Tetragonal Mg2HgN2 from first principles

Mg2HgN2 was built from Mg2ZnN2 (I4/mmm; itself a constructed crystal) by replacing Zn by Hg.

Method
Structure relaxed by r2SCAN in our DFT code. Also run on that structure: RPA@r2SCAN (VASP). Relaxed separately: PBEsol (Quantum ESPRESSO) and the machine-learned potential PET-OMat-S.

Computing times, on virtual CPUs of a shared AMD EPYC server
Method | k-points | One run
r2SCAN (our DFT code) | 12×12×12 | 48 s on 1 CPU
r2SCAN (VASP) | 12×12×12 | not given
PBEsol (Quantum ESPRESSO) | 12×12×12 | not given
revTPSS (VASP) | 12×12×12 | not given
r2SCAN-L (VASP) | 12×12×12 | not given
HSE06 (our DFT code) | 11×11×11 | 76 s on 8 CPUs
RPA@r2SCAN (VASP) | n/a | not given
PET-OMat-S | n/a | under 1 s on 1 CPU
One run is the wall time to compute the 5-atom cell from scratch, at fixed geometry with those k-points, plus any analysis of its bands, orbitals and charges, which differs between methods. The RPA's time for a cell covers about twenty starts of its program, on the primitive cell and several k-meshes, which count as one run.

The RPA's numerical error is about 5 meV per atom in a crystal with a clear gap and 15 in one without, or at times three times that, so it doesn't resolve smaller differences. The density of states is a broadened average over interpolated bands, and can be 20% or more from the value at the Fermi level itself.

Properties
Property | r2SCAN | PBEsol | RPA@r2SCAN | PET-OMat-S
Formation energy (eV/atom) | −0.371 | −0.357 | −0.334 | −0.283
Volume per atom (Å³) | 12.93 | 12.83 | n/a | 13.29
Bulk modulus (GPa) | n/a | n/a | n/a | 103
Density of states at E_F (states/eV per atom) | 0.16 | 0.23 | n/a | n/a
Highest phonon at Γ (cm⁻¹) | 649 | 634 | n/a | 624

It has no band gap in r2SCAN, and the states at the Fermi level are mainly N p.

Stability
At 0 K, r2SCAN finds no imaginary vibration at the zone centre.

Structure
The crystal is tetragonal (I4/mmm). Its primitive cell in extended XYZ format, in Å:
5
Lattice="0 -3.1373 0 -3.1373 0 0 1.5686 -1.5686 -6.5668" pbc="T T T"
N -1.569 -1.569 -4.486
N 0 -3.137 -2.081
Mg -1.569 -1.569 -2.336
Mg 0 -3.137 -4.23
Hg 0 0 0